Relaxed structures from a DFT study of Tl on Al's site at the prismatic stacking fault on (11-20) in AlN (P63mc)

They can include metastable forms and reference structures, such as a clean host or a free molecule. Learned potentials proposed many of the starting structures, and made any amorphous part.

A guest at one site (Al119N120Tl), relaxed in r2SCAN:
240
Lattice="9.9579 0 0 0 10.7633 0 -2.4895 0 23.4933" pbc="T T T"
Al 0.01 0.899 0.705
N 3.091 0.898 0.712
Al 4.99 0.899 0.713
N 8.069 0.899 0.712
N 0.601 4.491 0.706
Al 2.5 4.489 0.712
N 5.58 4.489 0.712
Al 7.479 4.489 0.711
Al 0.011 6.283 0.711
N 3.091 6.282 0.714
Al 4.99 6.282 0.714
N 8.069 6.282 0.714
N 0.6 9.87 0.712
Al 2.5 9.87 0.714
N 5.58 9.87 0.715
Al 7.479 9.87 0.715
N 0.601 1.802 2.248
Al 2.501 1.8 2.259
N 5.58 1.8 2.261
Al 7.478 1.801 2.261
Al 0.011 3.595 2.256
N 3.091 3.593 2.263
Al 4.99 3.593 2.264
N 8.069 3.594 2.263
N 0.601 7.183 2.26
Al 2.5 7.182 2.265
N 5.58 7.181 2.265
Al 7.479 7.182 2.265
Al 0.011 8.974 2.265
N 3.09 8.974 2.267
Al 4.989 8.974 2.267
N 8.069 8.975 2.268
Al 0.008 0.903 3.79
N 3.092 0.904 3.808
Al 4.99 0.902 3.811
N 8.067 0.904 3.811
N 0.602 4.498 3.801
Al 2.501 4.494 3.813
N 5.579 4.492 3.815
Al 7.479 4.495 3.813
Al 0.012 6.29 3.812
N 3.09 6.287 3.817
Al 4.99 6.285 3.818
N 8.069 6.289 3.819
N 0.6 9.875 3.816
Al 2.501 9.875 3.817
N 5.579 9.872 3.819
Al 7.478 9.874 3.82
N 0.598 1.803 5.323
Al 0.013 3.599 5.347
Al 2.497 1.802 5.356
N 5.583 1.799 5.361
Al 7.479 1.807 5.361
N 3.089 3.596 5.367
Al 4.989 3.592 5.366
N 8.07 3.601 5.366
N 0.602 7.197 5.358
Al 2.502 7.19 5.368
N 5.58 7.183 5.37
Al 7.478 7.193 5.369
Al 0.012 8.983 5.374
N 3.089 8.982 5.372
Al 4.989 8.975 5.373
N 8.07 8.986 5.377
Al 0.001 0.897 6.858
N 3.101 0.899 6.896
Al 4.983 0.884 6.898
N 8.06 0.919 6.927
N 0.604 4.531 6.873
Al 2.501 4.514 6.909
N 5.582 4.489 6.916
Al 7.476 4.513 6.909
Al 0.005 6.302 6.9
N 3.096 6.301 6.921
Al 4.991 6.281 6.921
N 8.065 6.305 6.923
N 0.593 9.871 6.943
Al 2.496 9.88 6.926
N 5.584 9.86 6.929
Al 7.481 9.883 6.933
N 0.7 1.933 8.23
Al 2.567 1.832 8.446
Al 7.404 1.844 8.448
Al 0.013 3.651 8.409
N 5.523 1.799 8.45
N 3.108 3.628 8.468
Al 4.984 3.592 8.473
N 8.076 3.605 8.461
N 0.604 7.154 8.462
Al 2.496 7.2 8.482
N 5.591 7.167 8.48
Al 7.483 7.207 8.49
Al 0.017 8.945 8.516
Al 4.984 8.946 8.481
N 3.1 8.978 8.47
N 8.077 8.995 8.495
Al 5.003 0.888 10.011
N 3.079 0.952 10.012
N 7.785 1.001 10.025
N 0.605 4.413 9.993
N 5.594 4.422 10.005
Al 2.507 4.491 10.001
Al 7.489 4.487 10.002
Al 0.023 6.292 10.01
N 3.097 6.344 10.009
Al 4.996 6.278 10.008
N 8.083 6.343 10.009
Al 2.516 9.828 10.031
N 5.56 9.784 10.018
Al 7.448 9.87 10.017
Tl 0.03 1.171 10.07
N 0.662 9.613 10.094
N 5.527 0.934 11.85
N 3.097 4.41 11.809
N 8.08 4.412 11.808
Al 0.017 4.485 11.813
Al 4.996 4.479 11.81
N 0.613 6.322 11.819
Al 2.51 6.269 11.817
N 5.589 6.335 11.813
Al 7.485 6.268 11.813
Al 0.023 9.809 11.834
N 3.126 9.769 11.831
Al 4.994 9.84 11.826
N 8.074 9.814 11.814
Al 2.583 0.848 11.863
Al 7.407 0.875 11.856
N 0.71 0.822 12.057
N 0.602 3.579 13.341
Al 2.499 3.555 13.337
N 5.589 3.592 13.341
Al 7.48 3.562 13.335
N 3.101 7.15 13.348
Al 0.013 7.17 13.348
Al 4.993 7.185 13.34
N 8.078 7.154 13.34
Al 2.497 8.929 13.348
Al 7.488 8.94 13.339
Al 0.003 1.8 13.423
N 3.11 1.786 13.381
Al 4.984 1.814 13.37
N 8.068 1.775 13.351
N 0.606 8.937 13.377
N 5.598 8.962 13.354
Al 2.497 0.878 14.919
N 5.584 0.894 14.911
Al 7.478 0.876 14.913
Al 0.01 4.482 14.902
N 3.089 4.466 14.894
Al 4.987 4.487 14.896
N 8.07 4.467 14.893
N 0.602 6.266 14.903
Al 2.5 6.257 14.9
N 5.581 6.276 14.896
Al 7.478 6.26 14.896
N 3.09 9.849 14.9
N 8.072 9.85 14.898
Al 0.013 9.858 14.912
Al 4.99 9.866 14.901
N 0.599 0.889 14.954
N 5.579 3.584 16.446
Al 7.478 3.58 16.449
N 3.091 7.164 16.447
Al 4.991 7.17 16.448
N 8.07 7.165 16.445
Al 0.009 1.789 16.482
N 3.093 1.785 16.461
Al 4.991 1.79 16.459
N 8.068 1.787 16.457
N 0.601 3.581 16.453
Al 2.502 3.577 16.451
Al 0.012 7.167 16.452
N 0.602 8.958 16.461
Al 2.501 8.958 16.454
N 5.58 8.964 16.451
Al 7.48 8.959 16.45
N 0.602 0.889 18.023
Al 2.501 0.889 18.011
N 5.58 0.891 18.008
Al 7.478 0.89 18.007
N -1.889 4.48 17.999
Al 0.011 4.481 18.003
N 3.09 4.479 18.001
Al 4.99 4.481 18
N 0.601 6.272 18.005
Al 2.501 6.272 18.002
N 5.58 6.274 18.001
Al 7.479 6.273 18
N -1.889 9.86 18.002
Al 0.011 9.86 18.008
N 3.091 9.86 18.004
Al 4.99 9.861 18.003
N -1.889 1.792 19.555
Al 0.01 1.792 19.564
N 3.091 1.792 19.558
Al 4.99 1.792 19.556
N 0.601 3.584 19.555
Al 2.501 3.584 19.554
N 5.58 3.585 19.552
Al 7.479 3.585 19.552
N -1.888 7.173 19.551
Al 0.011 7.172 19.554
N 3.091 7.172 19.552
Al 4.99 7.173 19.552
N 0.601 8.964 19.559
Al 2.5 8.965 19.556
N 5.58 8.965 19.555
Al 7.479 8.965 19.554
N 0.602 0.894 21.111
Al 2.501 0.895 21.108
N 5.58 0.895 21.106
Al 7.479 0.895 21.104
N -1.888 4.485 21.101
Al 0.011 4.485 21.105
N 3.091 4.485 21.104
Al 4.99 4.485 21.103
N 0.601 6.277 21.106
Al 2.5 6.277 21.105
N 5.58 6.277 21.105
Al 7.479 6.278 21.103
N -1.889 9.866 21.104
Al 0.011 9.865 21.107
N 3.091 9.866 21.106
Al 4.99 9.865 21.105
N -1.888 1.797 22.651
Al 0.011 1.796 22.657
N 3.091 1.796 22.656
Al 4.989 1.796 22.655
N 0.601 3.588 22.656
Al 2.5 3.589 22.656
N 5.58 3.589 22.655
Al 7.479 3.589 22.652
N -1.888 7.178 22.653
Al 0.011 7.177 22.656
N 3.09 7.177 22.655
Al 4.99 7.177 22.655
N 0.601 8.969 22.658
Al 2.5 8.97 22.658
N 5.58 8.97 22.657
Al 7.479 8.97 22.656

A guest at one site (Al119N120Tl), relaxed in r2SCAN:
240
Lattice="9.9579 0 0 0 10.7633 0 -2.4895 0 23.4933" pbc="T T T"
Al 0.011 0.894 0.707
N 3.091 0.895 0.709
Al 4.99 0.896 0.711
N 8.07 0.895 0.711
N 0.602 4.487 0.693
Al 2.501 4.485 0.706
N 5.581 4.486 0.708
Al 7.478 4.485 0.707
Al 0.012 6.279 0.705
N 3.092 6.278 0.711
Al 4.99 6.278 0.712
N 8.07 6.278 0.71
N 0.602 9.867 0.708
Al 2.501 9.866 0.712
N 5.581 9.866 0.713
Al 7.48 9.866 0.712
Al 0.009 3.584 2.234
N 0.602 1.793 2.256
Al 2.502 1.793 2.259
N 5.581 1.792 2.263
Al 7.479 1.792 2.262
N 3.094 3.585 2.253
Al 4.992 3.586 2.257
N 8.068 3.584 2.256
N 0.602 7.178 2.253
Al 2.501 7.175 2.262
N 5.581 7.175 2.264
Al 7.48 7.176 2.262
Al 0.012 8.969 2.258
N 3.092 8.967 2.263
Al 4.991 8.968 2.264
N 8.07 8.969 2.264
Al 0.013 0.896 3.807
N 3.091 0.895 3.81
Al 4.991 0.894 3.815
N 8.072 0.898 3.816
N 0.601 4.481 3.764
Al 2.499 4.481 3.802
N 5.584 4.482 3.807
Al 7.481 4.484 3.807
Al 0.014 6.274 3.799
N 3.091 6.275 3.815
Al 4.991 6.274 3.815
N 8.071 6.277 3.812
N 0.603 9.871 3.805
Al 2.503 9.866 3.814
N 5.581 9.865 3.816
Al 7.479 9.868 3.815
Al 0.012 3.588 5.307
N 3.102 3.575 5.344
Al 4.986 3.575 5.349
N 0.602 7.192 5.336
Al 0.009 8.963 5.346
N 0.596 1.786 5.372
Al 2.501 1.79 5.365
N 5.588 1.785 5.371
Al 7.484 1.793 5.373
N 8.065 3.593 5.371
Al 2.5 7.181 5.364
N 5.584 7.173 5.367
Al 7.481 7.177 5.363
N 3.096 8.97 5.365
Al 4.993 8.964 5.367
N 8.068 8.971 5.367
N 0.69 4.592 6.706
Al 0.011 0.826 6.9
N 3.104 0.886 6.902
Al 4.986 0.869 6.909
N 8.067 0.898 6.932
Al 2.552 4.508 6.887
N 5.524 4.486 6.902
Al 7.409 4.509 6.892
Al 0.011 6.305 6.884
N 3.102 6.31 6.926
Al 4.984 6.287 6.921
N 8.065 6.28 6.921
N 0.601 9.809 6.908
N 5.585 9.845 6.928
Al 2.499 9.863 6.918
Al 7.48 9.863 6.925
N 0.705 1.512 8.48
Al 2.555 1.768 8.484
N 5.535 1.753 8.481
Al 7.412 1.772 8.487
Tl -0.016 3.54 8.464
N 3.083 3.59 8.474
Al 4.995 3.564 8.483
N 7.774 3.596 8.481
N 0.605 7.144 8.474
Al 2.5 7.195 8.487
N 5.593 7.163 8.483
Al 7.485 7.187 8.487
Al 0.017 8.928 8.486
Al 4.99 8.944 8.488
N 3.096 8.979 8.481
N 8.081 8.97 8.481
Al 0.016 0.807 10.024
N 3.112 0.938 10.03
Al 4.991 0.872 10.023
N 8.078 0.945 10.003
N 5.52 4.437 10.033
Al 2.577 4.503 10.036
Al 7.406 4.509 10.041
Al 0.031 6.311 10.048
Al 4.989 6.302 10.025
N 8.082 6.337 10.016
N 3.105 6.374 10.028
N 0.609 9.727 10.047
Al 2.507 9.847 10.024
N 5.591 9.785 10.02
Al 7.486 9.849 10.016
N 0.714 4.52 10.172
N 0.607 0.935 11.821
Al 2.505 0.883 11.822
Al 7.489 0.888 11.816
N 5.595 0.953 11.82
N 8.068 4.435 11.826
Al 4.99 4.516 11.847
Al 2.492 6.296 11.833
Al 7.495 6.298 11.831
N 5.602 6.363 11.826
Al 0.019 9.838 11.844
N 3.102 9.793 11.83
N 8.079 9.796 11.823
Al 4.997 9.862 11.827
Al 0.007 4.537 11.885
N 3.113 4.455 11.853
N 0.597 6.401 11.862
Al 0.012 1.815 13.336
N 3.094 1.789 13.342
Al 4.989 1.818 13.336
N 8.077 1.787 13.341
Al 2.5 3.574 13.348
Al 7.476 3.568 13.346
N 0.606 3.6 13.368
N 5.587 3.599 13.354
Al 0.005 7.221 13.385
N 3.1 7.174 13.361
Al 4.99 7.205 13.35
N 8.074 7.178 13.366
N 0.612 8.989 13.381
Al 2.503 8.951 13.357
N 5.587 8.984 13.358
Al 7.475 8.956 13.352
N 0.6 0.915 14.899
Al 2.498 0.895 14.9
N 5.578 0.912 14.895
Al 7.476 0.895 14.898
Al 0.008 4.497 14.918
N 3.089 4.48 14.906
Al 4.986 4.496 14.906
N 8.068 4.481 14.9
N 0.601 6.288 14.916
Al 2.5 6.272 14.908
N 5.577 6.288 14.902
Al 7.474 6.271 14.909
Al 0.008 9.891 14.917
N 3.091 9.868 14.906
Al 4.988 9.884 14.905
N 8.068 9.868 14.903
N 3.09 1.796 16.449
Al 4.989 1.801 16.449
N 8.068 1.797 16.447
Al 0.01 1.802 16.452
N 0.601 3.593 16.459
Al 2.5 3.588 16.455
N 5.579 3.593 16.451
Al 7.478 3.589 16.452
Al 0.01 7.184 16.462
N 3.09 7.179 16.454
Al 4.989 7.183 16.453
N 8.068 7.179 16.453
N 0.6 8.977 16.457
Al 2.5 8.972 16.455
N 5.579 8.976 16.451
Al 7.478 8.972 16.453
N 0.6 0.901 18.002
Al 2.5 0.899 18.001
N 5.579 0.9 18
Al 7.479 0.899 18
N -1.889 4.489 18.001
Al 0.01 4.49 18.007
N 3.09 4.488 18.005
Al 4.989 4.489 18.003
N 0.601 6.282 18.009
Al 2.5 6.281 18.005
N 5.579 6.282 18.003
Al 7.478 6.281 18.004
N -1.889 9.87 18.003
Al 0.01 9.872 18.007
N 3.09 9.87 18.005
Al 4.989 9.871 18.003
Al 7.478 3.589 19.55
N -1.889 1.797 19.55
Al 0.011 1.797 19.553
N 3.09 1.797 19.552
Al 4.989 1.797 19.552
N 0.601 3.589 19.554
Al 2.5 3.589 19.554
N 5.58 3.589 19.551
N -1.889 7.18 19.553
Al 0.01 7.179 19.557
N 3.091 7.179 19.555
Al 4.989 7.179 19.554
N 0.601 8.971 19.555
Al 2.5 8.972 19.555
N 5.58 8.971 19.553
Al 7.479 8.972 19.553
N 0.601 0.897 21.102
Al 2.5 0.898 21.103
N 5.58 0.897 21.102
Al 7.479 0.898 21.1
N -1.888 4.488 21.097
Al 0.011 4.487 21.103
N 3.091 4.487 21.103
Al 4.989 4.487 21.102
N 0.601 6.279 21.105
Al 2.5 6.28 21.105
N 5.58 6.279 21.103
Al 7.479 6.28 21.101
N -1.888 9.869 21.102
Al 0.011 9.869 21.105
N 3.091 9.869 21.105
Al 4.99 9.868 21.104
Al 7.479 3.587 22.644
N -1.888 1.795 22.65
Al 0.011 1.795 22.653
N 3.091 1.795 22.654
Al 4.99 1.794 22.653
N 0.602 3.586 22.65
Al 2.501 3.588 22.652
N 5.58 3.587 22.65
N -1.888 7.178 22.65
Al 0.011 7.177 22.655
N 3.091 7.177 22.655
Al 4.99 7.177 22.654
N 0.602 8.969 22.654
Al 2.501 8.97 22.655
N 5.58 8.969 22.654
Al 7.479 8.97 22.652

A guest at one site (Al119N120Tl), relaxed in r2SCAN:
240
Lattice="9.9579 0 0 0 10.7633 0 -2.4895 0 23.4933" pbc="T T T"
Al 0.009 0.896 0.683
N 3.093 0.896 0.701
Al 4.991 0.897 0.704
N 8.068 0.896 0.704
N 0.601 4.489 0.699
Al 2.5 4.486 0.708
N 5.58 4.486 0.71
Al 7.479 4.486 0.708
Al 0.011 6.281 0.704
N 3.091 6.278 0.709
Al 4.99 6.279 0.71
N 8.069 6.28 0.711
N 0.601 9.868 0.703
Al 2.501 9.868 0.706
N 5.58 9.867 0.71
Al 7.478 9.867 0.709
N 0.6 1.795 2.215
Al 2.498 1.793 2.25
Al 0.013 3.588 2.247
N 5.583 1.795 2.255
Al 7.48 1.796 2.255
N 3.089 3.586 2.262
Al 4.989 3.587 2.262
N 8.07 3.589 2.26
N 0.601 7.185 2.252
Al 2.502 7.178 2.26
N 5.58 7.178 2.262
Al 7.478 7.18 2.261
Al 0.011 8.973 2.255
N 3.09 8.971 2.259
Al 4.99 8.971 2.262
N 8.07 8.974 2.265
Al 0.01 0.904 3.759
N 3.1 0.887 3.793
Al 4.984 0.89 3.798
N 8.064 0.905 3.819
N 0.6 4.508 3.783
Al 2.498 4.493 3.81
N 5.583 4.487 3.811
Al 7.479 4.49 3.81
Al 0.007 6.28 3.794
N 3.095 6.282 3.81
Al 4.992 6.279 3.814
N 8.066 6.283 3.813
N 0.593 9.866 3.819
Al 2.499 9.865 3.813
N 5.586 9.864 3.817
Al 7.482 9.869 3.821
N 0.688 1.912 5.161
Al 2.553 1.816 5.34
Al 7.409 1.816 5.344
Al 0.011 3.63 5.336
N 5.522 1.805 5.352
N 3.1 3.621 5.373
Al 4.984 3.608 5.369
N 8.064 3.59 5.371
N 0.599 7.132 5.355
Al 2.499 7.17 5.367
N 5.583 7.164 5.374
Al 7.481 7.17 5.374
Al 0.011 8.915 5.353
N 3.101 8.959 5.352
Al 4.985 8.953 5.359
N 8.065 8.972 5.382
Tl -0.007 0.886 6.93
N 3.069 0.908 6.932
Al 4.991 0.89 6.93
N 7.772 0.91 6.933
N 0.594 4.465 6.93
Al 2.496 4.498 6.929
N 5.585 4.479 6.932
Al 7.481 4.492 6.929
Al 0.014 6.263 6.93
N 3.087 6.293 6.932
Al 4.987 6.271 6.929
N 8.072 6.285 6.933
N 0.693 9.608 6.932
Al 2.554 9.836 6.929
N 5.522 9.832 6.932
Al 7.407 9.842 6.929
Al 2.55 1.834 8.529
N 5.532 1.799 8.509
Al 7.41 1.834 8.525
Al 0.01 3.611 8.527
N 3.106 3.625 8.49
Al 4.984 3.589 8.497
N 8.072 3.596 8.491
N 0.609 7.13 8.504
Al 2.499 7.191 8.499
N 5.591 7.159 8.486
Al 7.48 7.191 8.492
Al 0.012 8.899 8.514
Al 4.984 8.934 8.508
N 3.108 8.966 8.508
N 8.074 8.979 8.477
N 0.695 1.907 8.708
N 3.115 0.945 10.038
Al 4.993 0.885 10.032
N 8.07 0.963 10.015
N 5.596 4.429 10.02
N 0.61 4.463 10.036
Al 2.503 4.502 10.018
Al 7.488 4.497 10.02
Al 0.015 6.285 10.038
N 3.106 6.348 10.024
Al 5 6.279 10.02
N 8.076 6.352 10.023
N 0.602 9.802 10.017
N 5.598 9.798 10.019
Al 2.504 9.865 10.019
Al 7.49 9.867 10.012
Al 0.011 0.903 10.074
Al 2.51 0.88 11.833
N 5.592 0.949 11.829
Al 7.483 0.886 11.826
N 3.099 4.423 11.821
N 8.081 4.427 11.822
Al 0.02 4.499 11.832
Al 4.995 4.49 11.821
Al 2.509 6.28 11.826
N 5.59 6.343 11.824
Al 7.484 6.279 11.826
N 0.612 6.355 11.838
N 3.1 9.789 11.824
N 8.082 9.798 11.818
Al 0.02 9.852 11.831
Al 4.996 9.859 11.823
N 0.614 0.934 11.855
N 3.099 1.783 13.35
Al 4.99 1.813 13.342
N 8.076 1.784 13.346
N 0.609 3.593 13.349
Al 2.501 3.564 13.339
N 5.587 3.595 13.344
Al 7.479 3.566 13.338
Al 4.99 7.195 13.345
Al 2.501 8.942 13.347
Al 7.479 8.947 13.342
N 5.589 8.975 13.35
Al 0.01 1.812 13.353
Al 0.009 7.198 13.355
N 3.1 7.164 13.354
N 8.076 7.167 13.351
N 0.609 8.973 13.359
N 0.601 0.903 14.905
Al 2.499 0.886 14.901
N 5.58 0.903 14.896
Al 7.477 0.886 14.898
Al 0.009 4.492 14.901
N 3.09 4.474 14.895
Al 4.988 4.492 14.897
N 8.069 4.475 14.894
N 0.601 6.282 14.903
Al 2.499 6.265 14.901
N 5.58 6.283 14.897
Al 7.477 6.266 14.9
Al 0.009 9.877 14.903
N 3.091 9.858 14.898
Al 4.989 9.875 14.899
N 8.069 9.859 14.895
N 3.091 1.791 16.447
Al 4.99 1.795 16.447
N 8.069 1.791 16.444
N 0.601 3.588 16.448
Al 2.501 3.583 16.447
N 5.58 3.588 16.445
Al 7.479 3.584 16.446
N 3.091 7.172 16.447
Al 4.99 7.177 16.448
N 8.069 7.173 16.446
N 0.601 8.969 16.449
Al 2.501 8.965 16.449
N 5.58 8.97 16.446
Al 7.479 8.966 16.446
Al 0.011 1.796 16.451
Al 0.011 7.177 16.451
N 0.601 0.896 18
Al 2.5 0.894 17.998
N 5.58 0.896 17.997
Al 7.479 0.895 17.995
N -1.889 4.484 17.996
Al 0.011 4.485 17.999
N 3.091 4.484 17.998
Al 4.99 4.485 17.997
N 0.601 6.278 18.001
Al 2.5 6.276 17.999
N 5.58 6.278 17.999
Al 7.479 6.277 17.998
N -1.889 9.865 17.997
Al 0.011 9.867 17.999
N 3.091 9.865 17.999
Al 4.99 9.866 17.998
N -1.888 1.795 19.543
Al 0.011 1.794 19.548
N 3.091 1.794 19.548
Al 4.989 1.794 19.547
N 0.601 3.587 19.549
Al 2.5 3.587 19.549
N 5.58 3.587 19.548
Al 7.479 3.587 19.546
N -1.888 7.176 19.547
N 3.091 7.175 19.55
Al 4.99 7.175 19.549
N 0.601 8.968 19.549
Al 2.5 8.968 19.55
N 5.58 8.968 19.549
Al 7.479 8.968 19.547
Al 0.011 7.176 19.55
N 0.602 0.895 21.097
Al 2.5 0.896 21.098
N 5.579 0.896 21.097
Al 7.479 0.896 21.09
N -1.888 4.486 21.095
Al 0.011 4.485 21.099
N 3.091 4.485 21.1
Al 4.99 4.485 21.099
N 0.601 6.278 21.1
Al 2.5 6.278 21.101
N 5.58 6.278 21.1
Al 7.479 6.278 21.098
N -1.889 9.867 21.097
Al 0.011 9.866 21.099
N 3.091 9.867 21.1
Al 4.99 9.866 21.1
N -1.888 1.797 22.634
Al 0.011 1.795 22.646
N 3.091 1.796 22.648
Al 4.989 1.795 22.647
Al 7.48 3.589 22.645
N -1.888 7.177 22.647
N 0.601 8.968 22.65
Al 7.479 8.968 22.647
N 0.601 3.588 22.65
Al 2.5 3.588 22.651
N 5.58 3.588 22.65
Al 0.011 7.176 22.651
N 3.09 7.176 22.652
Al 4.989 7.176 22.651
Al 2.5 8.969 22.651
N 5.58 8.969 22.651

A guest at one site (Al119N120Tl), relaxed in r2SCAN:
240
Lattice="9.9579 0 0 0 10.7633 0 -2.4895 0 23.4933" pbc="T T T"
Al 0.012 0.899 0.702
N 3.09 0.897 0.705
Al 4.99 0.897 0.709
N 8.071 0.899 0.711
N 0.6 4.484 0.661
Al 2.498 4.482 0.697
N 5.584 4.484 0.702
Al 7.48 4.485 0.702
Al 0.014 6.278 0.695
N 3.09 6.275 0.709
Al 4.99 6.277 0.709
N 8.071 6.277 0.707
N 0.602 9.874 0.699
Al 2.502 9.867 0.707
N 5.58 9.868 0.709
Al 7.478 9.869 0.708
Al 0.01 3.593 2.205
N 3.101 3.575 2.239
Al 4.985 3.579 2.244
N 0.601 7.198 2.231
Al 0.007 8.969 2.24
N 0.594 1.792 2.266
Al 2.499 1.79 2.26
N 5.586 1.789 2.264
Al 7.483 1.793 2.268
N 8.064 3.592 2.266
Al 2.499 7.181 2.257
N 5.584 7.177 2.259
Al 7.48 7.177 2.258
N 3.095 8.97 2.257
Al 4.992 8.968 2.26
N 8.066 8.971 2.26
N 0.69 4.603 3.604
Al 0.011 0.841 3.799
N 3.101 0.881 3.798
Al 4.985 0.879 3.806
N 8.065 0.894 3.827
Al 2.554 4.503 3.787
N 5.522 4.494 3.798
Al 7.409 4.501 3.791
Al 0.011 6.319 3.783
N 3.1 6.307 3.819
Al 4.984 6.298 3.817
N 8.065 6.275 3.816
N 0.6 9.821 3.801
Al 2.499 9.856 3.814
N 5.583 9.853 3.82
Al 7.48 9.856 3.821
N 0.69 1.537 5.38
Al 2.554 1.752 5.378
N 5.523 1.76 5.38
Al 7.41 1.758 5.378
Tl -0.004 3.583 5.376
N 3.07 3.589 5.38
Al 4.993 3.583 5.379
N 7.773 3.59 5.38
N 0.595 7.157 5.38
Al 2.499 7.179 5.379
N 5.586 7.172 5.38
Al 7.483 7.172 5.379
Al 0.016 8.956 5.378
N 3.087 8.975 5.38
Al 4.989 8.965 5.379
N 8.072 8.967 5.38
Al 4.983 0.869 6.948
N 8.064 0.899 6.929
N 3.1 6.313 6.939
Al 4.982 6.289 6.938
N 8.064 6.282 6.941
N 5.583 9.845 6.938
Al 2.497 9.863 6.941
Al 7.479 9.864 6.934
Al 0.009 0.829 6.954
N 3.101 0.887 6.958
Al 2.552 4.511 6.969
N 5.522 4.487 6.96
Al 7.407 4.51 6.964
Al 0.01 6.309 6.972
N 0.599 9.812 6.957
N 0.689 4.592 7.153
N 0.602 1.78 8.484
Al 2.499 1.809 8.497
N 5.593 1.78 8.489
Al 7.482 1.813 8.491
N 3.108 3.582 8.515
Al 4.985 3.557 8.516
N 8.072 3.6 8.486
N 0.609 7.184 8.525
Al 2.499 7.2 8.505
N 5.591 7.166 8.497
Al 7.48 7.197 8.504
Al 0.008 8.945 8.521
Al 4.992 8.945 8.501
N 3.103 8.977 8.498
N 8.075 8.978 8.495
Al 0.01 3.565 8.552
Al 0.02 0.897 10.022
Al 4.997 0.894 10.017
N 3.101 0.96 10.021
N 8.082 0.964 10.016
N 5.596 4.417 10.027
Al 2.505 4.476 10.032
Al 7.488 4.484 10.025
Al 0.022 6.265 10.032
N 3.099 6.332 10.018
Al 4.995 6.27 10.017
N 8.083 6.336 10.02
N 0.613 9.814 10.026
N 5.591 9.806 10.018
Al 2.509 9.871 10.019
Al 7.485 9.874 10.018
N 0.611 4.401 10.07
Al 2.508 0.895 11.823
Al 7.487 0.898 11.82
N 0.612 0.966 11.825
N 5.591 0.963 11.819
N 3.107 4.423 11.83
N 8.078 4.425 11.829
Al 0.015 4.492 11.849
Al 5 4.49 11.827
N 0.613 6.345 11.831
Al 2.509 6.274 11.825
N 5.59 6.344 11.82
Al 7.485 6.277 11.823
N 3.102 9.805 11.822
N 8.08 9.808 11.819
Al 0.019 9.875 11.826
Al 4.997 9.872 11.821
Al 0.012 1.818 13.344
N 3.099 1.786 13.347
Al 4.99 1.817 13.34
N 8.078 1.787 13.346
Al 2.502 3.566 13.346
Al 7.478 3.567 13.345
Al 0.011 7.203 13.344
N 3.099 7.169 13.347
Al 4.99 7.2 13.339
N 8.077 7.171 13.346
Al 2.501 8.949 13.34
N 0.609 8.982 13.348
N 5.588 8.98 13.345
Al 7.48 8.951 13.338
N 0.611 3.596 13.361
N 5.588 3.596 13.35
N 0.602 0.905 14.896
Al 2.499 0.887 14.897
N 5.58 0.905 14.893
Al 7.478 0.888 14.896
Al 0.01 4.497 14.904
N 3.091 4.48 14.897
Al 4.988 4.497 14.898
N 8.07 4.48 14.895
N 0.601 6.288 14.897
Al 2.499 6.27 14.897
N 5.58 6.288 14.893
Al 7.478 6.271 14.896
Al 0.01 9.879 14.898
N 3.091 9.86 14.894
Al 4.989 9.878 14.896
N 8.07 9.861 14.893
Al 0.012 1.798 16.446
N 3.091 1.793 16.444
Al 4.99 1.797 16.445
N 8.07 1.793 16.442
N 0.602 3.59 16.447
Al 2.501 3.586 16.447
N 5.58 3.59 16.444
Al 7.479 3.586 16.444
Al 0.011 7.18 16.447
N 3.091 7.175 16.444
Al 4.99 7.18 16.444
N 8.07 7.176 16.442
N 0.602 8.973 16.445
Al 2.501 8.968 16.445
N 5.58 8.973 16.443
Al 7.48 8.968 16.444
N 0.602 0.897 17.996
Al 2.501 0.896 17.996
N 5.58 0.897 17.996
Al 7.48 0.896 17.994
N -1.888 4.486 17.991
Al 0.011 4.487 17.996
N 3.091 4.486 17.996
Al 4.99 4.487 17.995
N 0.602 6.28 17.997
Al 2.501 6.278 17.996
N 5.58 6.28 17.995
Al 7.48 6.279 17.993
N -1.888 9.867 17.994
Al 0.011 9.868 17.996
N 3.091 9.867 17.997
Al 4.99 9.868 17.996
N -1.888 1.795 19.544
Al 0.011 1.795 19.546
N 3.091 1.794 19.547
Al 4.99 1.794 19.547
N 0.602 3.587 19.544
Al 2.501 3.587 19.546
N 5.58 3.587 19.544
Al 7.479 3.587 19.538
N -1.888 7.178 19.543
Al 0.011 7.177 19.547
N 3.091 7.177 19.547
Al 4.99 7.177 19.546
N 0.602 8.969 19.547
Al 2.501 8.969 19.547
N 5.58 8.97 19.546
Al 7.48 8.969 19.544
N 0.602 0.896 21.097
Al 2.501 0.896 21.098
N 5.58 0.896 21.098
Al 7.48 0.895 21.094
N -1.887 4.487 21.082
Al 0.012 4.485 21.093
N 3.091 4.486 21.095
Al 4.989 4.486 21.094
N 0.602 6.278 21.097
Al 2.501 6.279 21.098
N 5.58 6.278 21.097
Al 7.48 6.279 21.092
N -1.888 9.868 21.094
Al 0.012 9.866 21.098
N 3.091 9.867 21.099
Al 4.99 9.867 21.098
N -1.888 1.795 22.643
Al 0.012 1.794 22.647
Al 4.989 1.793 22.65
N 0.604 3.586 22.641
Al 2.502 3.587 22.645
N 5.579 3.585 22.644
Al 7.477 3.585 22.623
N -1.888 7.179 22.64
Al 0.011 7.176 22.649
Al 4.99 7.176 22.649
N 0.602 8.968 22.649
Al 7.48 8.971 22.644
N 3.091 1.793 22.65
N 3.091 7.176 22.651
Al 2.501 8.969 22.651
N 5.58 8.97 22.651
